Relaxed structures: R-3m NaLuS2(0001) on Fm-3m CaF2(111)

2 cells of NaLuS2(0001) on 2 of CaF2(111), with [11-20] along [10-1]; the film is strained by −0.7% and −0.7% in the plane and +0.6% along its normal. The learned potential PET-MAD placed the film on the substrate, for up to three pairs of terminations. DFT then relaxed up to 6 Å on each side of the interface, with the rest of the substrate held and the rest of the film rigid, and the same atoms of each slab alone.

The interface (12 Ca, 24 F, 6 Lu, 6 Na and 12 S atoms), relaxed in r2SCAN+rVV10:
60
Lattice="3.8374 0 0 0 6.6465 0 0 0 51.2" pbc="T T F"
F 0.004 0.002 6.786
F 1.923 3.325 6.786
Ca 1.921 1.106 7.595
Ca 0.002 4.429 7.595
F 0.004 2.216 8.386
F 1.923 5.539 8.386
F 1.919 1.107 9.928
F 0 4.431 9.928
Ca 3.834 2.215 10.712
Ca 1.915 5.538 10.712
F 1.919 3.322 11.5
F 0 6.645 11.5
F 0 2.216 13.072
F 1.919 5.539 13.072
Ca 0 0 13.855
Ca 1.919 3.323 13.855
F 1.919 1.108 14.638
F 0 4.431 14.638
F 0 0 16.205
F 1.919 3.323 16.205
Ca 1.919 1.108 16.988
Ca 0 4.431 16.988
F 0 2.216 17.771
F 1.919 5.539 17.771
F 1.918 1.113 19.341
F 0 4.424 19.339
Ca 3.836 2.189 20.116
Ca 1.918 5.564 20.13
F 1.918 3.349 20.874
F 0 6.616 20.926
F 3.835 2.149 22.446
F 1.918 5.615 22.543
Ca 1.918 3.368 23.116
Ca 0.001 6.595 23.448
F 0 4.295 23.951
F 1.915 1.295 24.102
Na 0.004 2.418 25.434
S 0.002 0.129 26.767
S 1.921 3.517 26.843
Lu 1.921 1.244 28.278
Lu 0.002 4.613 28.307
S 0.002 2.367 29.765
S 1.921 5.703 29.794
Na 0.002 0.157 31.585
Na 1.92 3.481 31.585
S 1.92 1.266 33.382
S 0.001 4.589 33.382
Lu 0.002 2.373 34.874
Lu 1.921 5.696 34.874
S 0.002 0.158 36.365
S 1.921 3.481 36.365
Na 1.92 1.265 38.161
Na 0.002 4.588 38.161
S 0.001 2.36 39.946
S 1.92 5.71 39.939
Lu 1.919 3.502 41.425
Lu 0.001 0.139 41.452
S 0.003 4.593 42.919
S 1.92 1.259 42.961
Na 0.003 2.4 44.34

The strained slab of R-3m NaLuS2(0001) alone (6 Lu, 6 Na and 12 S atoms), relaxed in r2SCAN+rVV10:
24
Lattice="3.8374 0 0 0 6.6465 0 0 0 32" pbc="T T F"
Na 0.001 2.34 6.524
S 1.919 3.482 7.917
S 0 0.142 7.952
Lu 1.919 1.235 9.434
Lu 0.001 4.604 9.411
S 0 2.38 10.904
S 1.919 5.673 10.911
Na 0.001 0.15 12.71
Na 1.919 3.473 12.71
S 1.919 1.258 14.507
S 0 4.582 14.507
Lu 0.001 2.365 15.998
Lu 1.92 5.689 15.998
S 0.001 0.15 17.49
S 1.919 3.474 17.49
Na 1.919 1.258 19.286
Na 0.001 4.581 19.286
S 0 2.352 21.071
S 1.919 5.702 21.064
Lu 0 0.131 22.576
Lu 1.918 3.494 22.55
S 0.001 4.586 24.044
S 1.919 1.252 24.086
Na 0.002 2.393 25.465
